Relaxed structures from a DFT study of these cases:
- a regular C-C bond with added 2 H near the interface of SiO2 on the polar faces of 4H-SiC (model 4)
- a regular C-C bond near the interface of SiO2 on the polar faces of 4H-SiC (model 4)

They can include metastable forms and reference structures, such as a clean host or a free molecule. Learned potentials proposed many of the starting structures, and made any amorphous part.

A periodic cell (C92H10O62Si118, charge -2), relaxed in HSE06:
282
Lattice="11.0972 0 0 -0.4268 11.089 0 -0.2095 -0.4619 25.8273" pbc="T T T"
C 10.212 9.214 0.559
C 1.642 0.394 0.724
C 9.734 1.125 0.727
C 6.704 1.919 0.69
C 0.758 3.332 0.719
C 8.88 4.125 0.652
C 7.173 9.96 0.686
C 3.765 2.576 0.838
C 5.917 4.715 0.811
C 2.942 5.536 0.787
C -0.044 6.284 0.771
C 8.043 7.032 0.799
C 5.067 7.738 0.837
C 2.183 8.565 0.77
C 4.178 10.666 0.755
Si 6.314 0.151 1.27
Si 8.445 2.374 1.308
Si 1.679 6.793 1.323
Si 9.767 7.522 1.324
Si 0.803 9.747 1.325
Si 8.916 10.459 1.27
Si 3.346 0.843 1.394
Si 0.347 1.61 1.359
Si 2.476 3.819 1.371
Si 10.59 4.573 1.354
Si 7.622 5.306 1.387
Si 4.642 6.006 1.377
Si 6.768 8.24 1.4
Si 5.441 3.058 1.53
Si 3.839 8.973 1.532
C 6.348 0.131 3.197
C 0.362 1.602 3.239
C 8.467 2.352 3.213
C 10.601 4.561 3.239
C 1.662 6.795 3.226
C 9.764 7.529 3.221
C 0.793 9.729 3.22
C 8.91 10.463 3.184
C 3.353 0.849 3.273
C 2.488 3.816 3.26
C 7.622 5.297 3.266
C 4.654 6.02 3.269
C 6.775 8.259 3.272
C 5.475 3.063 3.356
C 3.808 8.991 3.357
Si 1.641 0.366 3.88
Si 9.748 1.107 3.85
Si 6.778 1.836 3.898
Si 3.757 2.577 3.925
Si 0.781 3.328 3.882
Si 8.901 4.065 3.882
Si 5.923 4.801 3.924
Si 2.931 5.545 3.877
Si -0.054 6.295 3.858
Si 8.061 7.028 3.883
Si 5.084 7.747 3.926
Si 2.074 8.504 3.897
Si 10.183 9.244 3.861
Si 7.2 9.989 3.859
Si 4.228 10.732 3.909
C 9.751 1.106 5.737
C -0.06 6.288 5.737
C 10.182 9.25 5.742
C 7.197 9.989 5.744
C 1.646 0.371 5.756
C 6.777 1.839 5.774
C 3.774 2.581 5.785
C 0.785 3.323 5.754
C 8.903 4.06 5.755
C 5.923 4.803 5.784
C 2.929 5.546 5.751
C 8.056 7.024 5.756
C 5.074 7.762 5.785
C 2.07 8.51 5.765
C 4.222 10.731 5.778
Si 11.037 -0.114 6.395
Si 8.056 0.613 6.411
Si 5.066 1.358 6.434
Si 2.068 2.1 6.414
Si 10.177 2.828 6.403
Si 7.203 3.566 6.419
Si 4.208 4.309 6.406
Si 1.217 5.051 6.383
Si 9.332 5.786 6.391
Si 6.347 6.529 6.412
Si 3.357 7.272 6.397
Si 0.362 8.012 6.392
Si 8.474 8.755 6.388
Si 5.496 9.496 6.42
Si 2.508 10.237 6.407
C -0.051 -0.106 8.278
C 8.057 0.612 8.289
C 5.067 1.355 8.313
C 2.075 2.111 8.286
C 10.174 2.826 8.286
C 7.203 3.566 8.298
C 4.212 4.304 8.27
C 1.217 5.049 8.251
C 9.325 5.784 8.267
C 6.336 6.533 8.275
C 3.357 7.274 8.263
C 0.361 8.013 8.27
C 8.471 8.756 8.266
C 5.493 9.5 8.309
C 2.511 10.24 8.284
Si 1.668 0.395 8.925
Si 9.753 1.102 8.945
Si 0.781 3.334 8.922
Si 8.908 4.063 8.943
Si 5.913 4.802 8.912
Si 2.932 5.536 8.883
Si -0.06 6.271 8.889
Si 8.039 7.022 8.889
Si 5.059 7.768 8.921
Si 2.081 8.508 8.892
Si 10.178 9.26 8.891
Si 7.206 9.987 8.943
Si 6.778 1.839 8.95
Si 3.784 2.59 8.954
Si 4.207 10.727 8.974
C 2.933 5.533 10.718
C -0.058 6.271 10.747
C 8.036 7.023 10.741
C 2.077 8.505 10.748
C 10.183 9.265 10.75
C 1.685 0.408 10.791
C 9.749 1.095 10.834
C 6.785 1.828 10.812
C 3.795 2.604 10.819
C 0.768 3.336 10.782
C 8.91 4.072 10.83
C 5.91 4.807 10.759
C 5.056 7.769 10.796
C 7.209 9.984 10.831
C 4.201 10.721 10.876
Si 1.663 6.757 11.343
Si 9.758 7.52 11.311
Si 0.809 9.763 11.343
Si 0.371 1.615 11.414
Si 7.599 5.298 11.419
Si 4.619 6.019 11.38
Si 6.774 8.256 11.421
Si 6.35 0.125 11.492
Si 8.476 2.351 11.491
Si 5.517 3.083 11.492
Si 2.482 3.826 11.456
Si 10.621 4.581 11.507
Si 3.756 8.969 11.474
Si 8.915 10.453 11.509
Si 3.387 0.928 11.558
C 9.746 7.532 13.117
C 5.741 3.12 13.245
C 2.315 3.946 13.21
C 4.595 6.004 13.239
C 1.667 6.781 13.167
C 0.795 9.773 13.166
C 0.366 1.607 13.265
C 7.592 5.358 13.288
C 6.778 8.251 13.306
C 6.352 0.111 13.392
C 8.546 2.347 13.393
C 3.738 8.886 13.411
C 3.36 0.765 13.509
C 10.569 4.635 13.495
C 8.927 10.415 13.52
Si 5.86 4.77 13.845
Si 2.874 5.499 13.815
Si 8.118 7.043 13.8
Si 1.598 0.335 13.87
Si 0.809 3.339 13.923
Si -0.009 6.492 13.897
Si 5.087 7.661 13.89
Si 1.875 8.443 13.902
Si 10.334 9.097 13.913
Si 9.799 1.113 13.971
Si 6.812 1.894 13.955
Si 8.832 4.143 13.991
Si 7.151 9.939 14.044
Si 4.207 10.594 13.97
H 3.56 2.799 14.329
C 3.71 1.779 14.645
H 4.73 1.686 14.996
C 0.361 8.025 15.134
O 8.454 7.016 15.421
O 1.325 0.339 15.513
H 3.11 1.56 15.524
O 5.68 4.919 15.491
O 2.804 5.521 15.472
O 5.366 7.517 15.523
O 9.979 1.218 15.622
O 7.013 1.902 15.616
O 0.826 3.007 15.58
O 8.592 4.373 15.633
O 4.268 10.389 15.609
O 6.844 9.837 15.697
Si 0.394 1.535 16.127
H 0.345 8.08 16.215
Si 8.453 5.771 16.453
Si 5.617 6.211 16.461
Si 5.504 10.11 16.597
Si 2.915 5.503 17.058
Si 6.746 1.8 17.183
O 7.049 6.054 17.273
O 9.777 5.765 17.391
O 6.205 0.326 17.511
O 1.465 6.087 17.548
O 4.32 6.26 17.451
O 5.575 2.844 17.564
O 0.529 1.471 17.728
O 3.224 4.103 17.833
O 4.975 9.135 17.819
O 8.005 1.932 18.227
Si -0.016 6.217 18.197
Si 4.494 3.434 18.586
O -0.327 7.775 18.562
O 10.506 10.395 19.136
Si 0.242 0.891 19.189
Si 4.598 9.629 19.316
O 3.928 -0.269 19.421
O 3.778 2.296 19.448
O 0.042 5.273 19.542
O 5.398 4.316 19.639
Si -0.015 8.963 19.601
O 10.123 1.776 19.814
Si 8.503 1.95 19.77
O 1.582 9.02 19.776
O 1.601 0.964 20.075
Si 3.22 0.984 20.143
O 5.922 10.075 20.075
O 4.032 8.394 20.217
O 2.262 6.484 20.253
O 7.919 3.368 20.354
Si 2.533 8.038 20.631
Si 1.076 5.48 20.741
O 7.992 0.77 20.783
Si 6.444 3.898 20.808
O 8.219 9.264 20.951
O 10.558 8.51 21.07
Si 7.065 10.367 21.123
O 1.778 4.172 21.396
O 5.809 2.627 21.577
O 3.66 1.101 21.718
O 8.587 6.756 21.74
O 6.56 5.15 21.83
Si 9.151 8.27 21.797
O 0.383 6.198 22.02
O 2.144 8.219 22.212
Si 4.573 2.184 22.488
O 6.565 10.083 22.645
Si 7.485 6.104 22.736
O 3.773 3.527 22.914
Si 2.423 4.374 22.884
Si 1.378 7.03 23.018
O 2.588 5.949 23.299
O 6.628 7.376 23.364
O 9.198 8.578 23.402
Si 6.244 8.94 23.749
O 5.196 1.581 23.868
O 8.215 5.169 23.885
O 4.638 9.036 23.97
O 0.974 1.426 24.128
O 7.649 2.551 24.066
O 10.115 3.265 24.106
O 1.473 3.907 24.077
O -0.012 10.06 24.088
O 2.968 -0.341 24.162
O 0.33 7.471 24.171
Si 10.377 8.683 24.521
Si 8.643 3.736 24.59
Si 1.471 0.006 24.701
Si 0.465 2.846 24.704
Si 6.26 2.287 24.868
Si 3.463 9.627 24.898
O 7.034 9.429 25.075
O 5.739 3.843 25.236
O 2.447 8.338 25.224
H 9.534 0.674 25.456
H 2.763 5.082 25.525
H -0.254 5.81 25.505
H 7.792 6.567 25.537
H 3.622 2.122 25.574
H 4.799 7.287 25.573

A periodic cell (C92H10O62Si118, charge -1, net moment 1 μB), relaxed in HSE06:
282
Lattice="11.0972 0 0 -0.4268 11.089 0 -0.2095 -0.4619 25.8273" pbc="T T T"
C 10.214 9.214 0.561
C 1.643 0.395 0.725
C 9.735 1.125 0.728
C 6.706 1.919 0.694
C 0.759 3.332 0.721
C 8.881 4.125 0.655
C 7.174 9.961 0.683
C 3.767 2.576 0.841
C 5.919 4.715 0.812
C 2.943 5.536 0.789
C -0.043 6.283 0.773
C 8.044 7.033 0.801
C 5.068 7.739 0.838
C 2.184 8.566 0.77
C 4.179 10.667 0.756
Si 6.315 0.152 1.268
Si 8.446 2.375 1.308
Si 1.68 6.793 1.321
Si 9.768 7.523 1.322
Si 0.804 9.747 1.324
Si 8.917 10.459 1.266
Si 3.347 0.844 1.392
Si 0.348 1.61 1.358
Si 2.477 3.819 1.369
Si 10.592 4.573 1.353
Si 7.623 5.306 1.386
Si 4.643 6.007 1.375
Si 6.769 8.241 1.396
Si 5.443 3.059 1.529
Si 3.84 8.974 1.531
C 6.349 0.132 3.199
C 0.363 1.602 3.24
C 8.468 2.353 3.216
C 10.602 4.561 3.241
C 1.663 6.796 3.228
C 9.765 7.529 3.223
C 0.794 9.73 3.221
C 8.911 10.464 3.184
C 3.354 0.85 3.274
C 2.489 3.816 3.262
C 7.623 5.297 3.268
C 4.656 6.021 3.27
C 6.776 8.26 3.272
C 5.476 3.063 3.358
C 3.809 8.992 3.359
Si 9.749 1.107 3.846
Si 1.642 0.367 3.877
Si 6.778 1.836 3.895
Si 3.758 2.577 3.922
Si 0.782 3.328 3.878
Si 8.902 4.065 3.879
Si 5.924 4.802 3.921
Si 2.932 5.546 3.873
Si -0.053 6.295 3.853
Si 8.062 7.028 3.878
Si 5.086 7.747 3.922
Si 2.075 8.505 3.893
Si 10.183 9.244 3.857
Si 7.201 9.99 3.855
Si 4.23 10.732 3.906
C 9.752 1.107 5.738
C -0.059 6.288 5.738
C 10.183 9.25 5.742
C 7.198 9.99 5.745
C 1.647 0.372 5.758
C 6.777 1.84 5.777
C 3.774 2.581 5.788
C 0.785 3.324 5.756
C 8.903 4.06 5.758
C 5.924 4.804 5.786
C 2.93 5.547 5.753
C 8.056 7.025 5.757
C 5.075 7.762 5.786
C 2.071 8.51 5.766
C 4.223 10.732 5.781
Si 11.037 -0.114 6.389
Si 8.056 0.613 6.406
Si 5.066 1.359 6.43
Si 2.068 2.1 6.408
Si 10.178 2.828 6.397
Si 7.204 3.567 6.414
Si 4.209 4.309 6.401
Si 1.218 5.052 6.376
Si 9.333 5.787 6.385
Si 6.348 6.53 6.407
Si 3.358 7.273 6.391
Si 0.362 8.014 6.386
Si 8.475 8.756 6.382
Si 5.498 9.496 6.415
Si 2.509 10.237 6.401
C -0.052 -0.106 8.277
C 8.056 0.613 8.29
C 5.066 1.356 8.32
C 2.074 2.111 8.289
C 10.175 2.826 8.288
C 7.203 3.567 8.298
C 4.212 4.304 8.274
C 1.218 5.05 8.252
C 9.326 5.785 8.267
C 6.336 6.533 8.276
C 3.359 7.274 8.265
C 0.362 8.014 8.27
C 8.471 8.757 8.265
C 5.494 9.501 8.31
C 2.511 10.24 8.285
Si 1.665 0.392 8.915
Si 9.753 1.101 8.938
Si 6.78 1.841 8.946
Si 3.784 2.589 8.945
Si 0.78 3.337 8.91
Si 8.908 4.064 8.932
Si 5.915 4.803 8.907
Si 2.933 5.539 8.87
Si -0.061 6.274 8.879
Si 8.04 7.024 8.883
Si 5.061 7.769 8.915
Si 2.081 8.508 8.885
Si 10.177 9.26 8.883
Si 7.207 9.988 8.937
Si 4.207 10.725 8.967
C 2.934 5.537 10.719
C -0.057 6.273 10.744
C 8.037 7.024 10.739
C 2.08 8.505 10.749
C 10.182 9.265 10.748
C 1.682 0.405 10.788
C 9.75 1.096 10.832
C 6.785 1.831 10.814
C 3.794 2.599 10.833
C 0.769 3.342 10.787
C 8.909 4.071 10.826
C 5.911 4.808 10.761
C 5.057 7.77 10.798
C 7.209 9.986 10.83
C 4.202 10.719 10.876
Si 1.661 6.764 11.332
Si 9.757 7.522 11.306
Si 0.805 9.758 11.335
Si 0.368 1.609 11.408
Si 2.491 3.827 11.392
Si 7.603 5.302 11.413
Si 4.628 6.024 11.377
Si 6.777 8.258 11.418
Si 6.353 0.126 11.49
Si 3.381 0.909 11.547
Si 8.478 2.349 11.486
Si 5.526 3.086 11.492
Si 10.61 4.587 11.486
Si 3.76 8.97 11.474
Si 8.915 10.451 11.504
C 9.754 7.523 13.114
C 2.294 3.978 13.21
C 4.614 6.008 13.244
C 1.676 6.752 13.166
C 0.797 9.753 13.16
C 0.37 1.595 13.264
C 5.73 3.125 13.253
C 7.607 5.355 13.284
C 6.786 8.252 13.306
C 6.353 0.116 13.39
C 8.548 2.347 13.391
C 3.742 8.891 13.422
C 3.345 0.766 13.5
C 10.593 4.631 13.484
C 8.929 10.409 13.52
Si 8.125 7.042 13.802
Si 1.591 0.308 13.871
Si 5.883 4.775 13.854
Si 2.918 5.554 13.855
Si -0.008 6.489 13.902
Si 5.104 7.672 13.899
Si 1.883 8.435 13.903
Si 10.334 9.088 13.913
Si 9.792 1.102 13.974
Si 6.813 1.892 13.962
Si 0.76 3.302 13.955
Si 8.839 4.136 13.989
Si 7.15 9.94 14.049
Si 4.211 10.607 13.974
H 3.329 2.827 14.323
C 3.616 1.819 14.611
H 4.659 1.92 14.875
C 0.369 8.015 15.132
O 8.468 7.013 15.418
O 1.317 0.317 15.511
H 3.104 1.536 15.525
O 5.695 4.923 15.494
O 2.827 5.49 15.489
O 5.375 7.514 15.525
O 9.976 1.212 15.621
O 7.001 1.908 15.616
O 0.828 2.982 15.589
O 8.612 4.375 15.625
O 4.27 10.452 15.613
O 6.83 9.84 15.693
Si 0.389 1.504 16.147
H 0.36 8.07 16.212
Si 8.473 5.77 16.458
Si 5.634 6.213 16.472
Si 5.5 10.133 16.607
Si 2.929 5.507 17.09
Si 6.75 1.813 17.193
O 7.067 6.053 17.273
O 9.801 5.76 17.38
O 6.228 0.335 17.523
O 1.475 6.096 17.54
O 4.336 6.265 17.455
O 5.566 2.847 17.557
O 0.532 1.451 17.738
O 4.956 9.148 17.806
O 3.23 4.106 17.852
O 8.014 1.961 18.222
Si -0.004 6.218 18.208
Si 4.5 3.427 18.604
O -0.323 7.773 18.56
O 10.506 10.387 19.145
Si 0.243 0.881 19.208
Si 4.597 9.621 19.319
O 3.934 -0.273 19.431
O 3.779 2.285 19.449
O 0.055 5.263 19.539
O 5.408 4.31 19.644
Si -0.012 8.956 19.61
O 10.125 1.775 19.815
Si 8.505 1.955 19.774
O 1.585 9.014 19.776
O 1.605 0.958 20.084
O 5.936 10.05 20.06
Si 3.223 0.977 20.156
O 2.262 6.478 20.248
O 4.033 8.381 20.209
O 7.925 3.37 20.363
Si 2.535 8.03 20.633
Si 1.083 5.471 20.748
O 7.983 0.767 20.766
Si 6.449 3.895 20.823
O 8.233 9.27 20.953
O 10.563 8.495 21.074
Si 7.068 10.361 21.117
O 1.788 4.165 21.399
O 5.812 2.619 21.579
O 3.664 1.097 21.727
O 8.582 6.754 21.74
O 6.558 5.148 21.84
Si 9.153 8.265 21.801
O 0.388 6.191 22.022
O 2.146 8.212 22.212
Si 4.578 2.18 22.496
O 6.562 10.08 22.636
Si 7.485 6.106 22.742
O 3.783 3.525 22.918
Si 2.432 4.37 22.889
Si 1.381 7.024 23.022
O 2.593 5.946 23.301
O 6.629 7.378 23.368
O 9.2 8.572 23.406
Si 6.244 8.942 23.748
O 5.202 1.575 23.874
O 8.216 5.172 23.89
O 4.638 9.037 23.97
O 0.968 1.424 24.128
O 7.653 2.552 24.068
O 10.119 3.272 24.108
O 1.482 3.902 24.081
O -0.009 10.056 24.089
O 2.969 -0.339 24.164
O 0.333 7.467 24.174
Si 10.38 8.68 24.522
Si 8.646 3.739 24.591
Si 1.471 0.006 24.701
Si 0.466 2.846 24.704
Si 6.264 2.287 24.87
Si 3.463 9.629 24.897
O 7.034 9.436 25.073
O 5.741 3.842 25.239
O 2.449 8.339 25.226
H 9.535 0.676 25.457
H 2.766 5.082 25.526
H -0.253 5.809 25.506
H 7.795 6.567 25.538
H 3.625 2.123 25.576
H 4.797 7.287 25.575
